Relaxed crystal structures

Ti2PtCu (I4/mmm), relaxed in r2SCAN:
{"group": "I4/mmm", "cell": {"a": 3.91, "c": 7.735}, "sites": [["Ti", "4d", 0, 0.5, 0.25], ["Pt", "2a", 0, 0, 0], ["Cu", "2b", 0, 0, 0.5]]}

LiCa2Pt (Fm-3m), relaxed in PBE:
{"group": "Fm-3m", "cell": {"a": 7.188}, "sites": [["Li", "4a", 0, 0, 0], ["Pt", "4b", 0.5, 0.5, 0.5], ["Ca", "8c", 0.25, 0.25, 0.25]]}

Ca2PtCu (Amm2), relaxed in r2SCAN:
{"group": "Amm2", "cell": {"a": 4.259, "b": 4.101, "c": 10.578}, "sites": [["Ca", "2a", 0, 0, 0.14], ["Pt", "2a", 0, 0, 0.4315], ["Ca", "2b", 0.5, 0, 0.8563], ["Cu", "2b", 0.5, 0, 0.561]]}

Ca2PtGa (Amm2), relaxed in r2SCAN:
{"group": "Amm2", "cell": {"a": 4.274, "b": 4.324, "c": 10.727}, "sites": [["Ca", "2a", 0, 0, 0.143], ["Pt", "2a", 0, 0, 0.4356], ["Ca", "2b", 0.5, 0, 0.8538], ["Ga", "2b", 0.5, 0, 0.5556]]}

Ca2PtSi (Amm2), relaxed in PBE:
{"group": "Amm2", "cell": {"a": 4.257, "b": 4.582, "c": 10.145}, "sites": [["Ca", "2a", 0, 0, 0.141], ["Pt", "2a", 0, 0, 0.4401], ["Ca", "2b", 0.5, 0, 0.8503], ["Si", "2b", 0.5, 0, 0.5444]]}

Ca2PtAl (Amm2), relaxed in r2SCAN:
{"group": "Amm2", "cell": {"a": 4.247, "b": 4.452, "c": 10.873}, "sites": [["Ca", "2a", 0, 0, 0.145], ["Pt", "2a", 0, 0, 0.439], ["Ca", "2b", 0.5, 0, 0.8536], ["Al", "2b", 0.5, 0, 0.5508]]}

Ca2PtSi (Cmcm), relaxed in PBE:
{"group": "Cmcm", "cell": {"a": 8.781, "b": 7.144, "c": 5.663}, "sites": [["Ca", "8g", 0.1804, 0.3464, 0.25], ["Pt", "4a", 0, 0, 0], ["Si", "4c", 0, 0.715, 0.25]]}

SrPtAl2 (Cmcm), relaxed in PBE:
{"group": "Cmcm", "cell": {"a": 4.243, "b": 11.473, "c": 7.406}, "sites": [["Sr", "4c", 0, 0.451, 0.25], ["Pt", "4c", 0, 0.7217, 0.25], ["Al", "8f", 0, 0.1786, 0.0604]]}

Ca2PtZn (Pmc21), relaxed in r2SCAN:
{"group": "Pmc2_1", "cell": {"a": 4.322, "b": 5.802, "c": 7.758}, "sites": [["Ca", "2a", 0, 0.8583, 0.18], ["Pt", "2a", 0, 0.353, 0.0334], ["Ca", "2b", 0.5, 0.6172, 0.821], ["Zn", "2b", 0.5, 0.136, 0.9749]]}

Ca2PtZn (Pmn21), relaxed in r2SCAN:
{"group": "Pmn2_1", "cell": {"a": 4.294, "b": 7.777, "c": 5.82}, "sites": [["Ca", "2a", 0, 0.9358, 0.11], ["Ca", "2a", 0, 0.4214, 0.3651], ["Pt", "2a", 0, 0.778, 0.5968], ["Zn", "2a", 0, 0.2847, 0.879]]}
